Relaxed structures from a DFT study of the aqueous cleavage of the Ge-F bond of Ge(OH)3-F by OH⁻; 3 further explicit waters

They can include metastable forms and fragments. Learned potentials proposed many of the starting structures.

The reactants' complex (1 F, 1 Ge, 10 H and 7 O atoms, charge -1, singlet), relaxed in B3LYP-D4 in a continuum of water:
19
pbc="F F F"
O -0.51 0.076 -2.417
Ge -0.208 -0.697 -0.848
O -0.023 0.306 0.528
O 1.075 -1.867 -1.218
F -1.664 -1.731 -0.602
O 1.465 -0.599 2.482
O 2.22 -2.797 1.079
O -1.264 2.611 0.482
O -2.082 2.283 -2.088
H -1.106 0.865 -2.329
H 0.898 -0.217 1.736
H 1.482 -2.243 -0.393
H 2.196 0.027 2.595
H 1.749 -3.558 1.451
H 1.984 -2.033 1.67
H -0.76 1.735 0.52
H -0.586 3.3 0.561
H -1.84 2.478 -1.144
H -3.025 2.06 -2.066

The products' complex (1 F, 1 Ge, 10 H and 7 O atoms, charge -1, singlet), relaxed in B3LYP-D4 in a continuum of water:
19
pbc="F F F"
O -1.232 -0.569 -1.847
Ge -1.304 0.992 -1.008
O -2.151 0.88 0.544
O -2.238 1.996 -2.136
F -0.75 -0.682 2.017
O 0.303 1.735 -0.816
O 1.406 0.547 1.391
O -0.19 -2.28 -0.017
O 2.511 -1.45 -0.14
H -0.86 -1.264 -1.235
H -1.648 0.273 1.172
H -2.264 2.929 -1.869
H 0.759 1.386 -0.007
H 0.584 0.084 1.741
H 1.792 1.035 2.133
H 0.773 -2.113 -0.123
H -0.431 -1.75 0.788
H 2.244 -0.683 0.421
H 2.699 -1.065 -1.01

An intermediate (1 F, 1 Ge, 10 H and 7 O atoms, charge -1, singlet), relaxed in B3LYP-D4 in a continuum of water:
19
pbc="F F F"
O -1.194 -1.252 -0.033
Ge 0.567 -1.348 0.391
O 1.793 -0.507 -0.655
O 0.357 0.132 1.495
F 0.703 -2.858 -0.758
O -1.165 2.355 1.352
O 0.598 1.594 -2.111
O -2.001 1.208 -1.056
O 1.145 -2.382 1.757
H -1.411 -1.972 -0.647
H 2.112 -1.126 -1.332
H 1.172 0.321 1.983
H -0.336 1.509 -1.816
H 1.06 0.887 -1.611
H -0.564 3.099 1.198
H -1.782 0.298 -0.748
H -1.83 1.75 -0.253
H 1.352 -3.27 1.424
H -0.574 1.559 1.421

An intermediate (1 F, 1 Ge, 10 H and 7 O atoms, charge -1, singlet), relaxed in B3LYP-D4 in a continuum of water:
19
pbc="F F F"
O 1.4 -0.936 -1.516
Ge -0.365 -0.612 -1.307
O -1.133 0.418 -2.579
O -1.169 -0.858 0.204
F -0.835 -2.192 -2.172
O -1.815 1.551 1.039
O 2.187 0.751 1.279
O 0.479 -1.13 2.211
O 0.383 1.313 -0.63
H 1.509 -1.804 -1.935
H -1.612 -0.154 -3.199
H -2.654 1.817 0.635
H -1.681 0.587 0.767
H 1.629 0.043 1.703
H 2.26 1.451 1.945
H -0.164 -1.071 1.426
H 0.837 -2.029 2.183
H -0.36 1.694 -0.105
H 1.102 1.161 0.048

An intermediate (1 F, 1 Ge, 10 H and 7 O atoms, charge -1, singlet), relaxed in B3LYP-D4 in a continuum of water:
19
pbc="F F F"
O -1.606 2.181 -0.525
Ge -0.776 1.287 0.799
O -1.19 -0.407 1.107
O 0.608 0.87 -0.614
F -1.997 1.887 2.061
O -0.397 -0.832 -2.351
O 2.262 -0.992 0.252
O 0.079 -2.224 -0.26
O 0.605 2.038 1.677
H -2.418 2.585 -0.179
H -0.688 -1.113 0.567
H 1.332 0.272 -0.246
H 0.217 0.332 -1.374
H 2.401 -0.945 1.21
H 1.46 -1.616 0.119
H -0.157 -3.145 -0.083
H -0.238 -1.521 -1.609
H 0.214 -1.064 -3.066
H 0.288 2.408 2.516
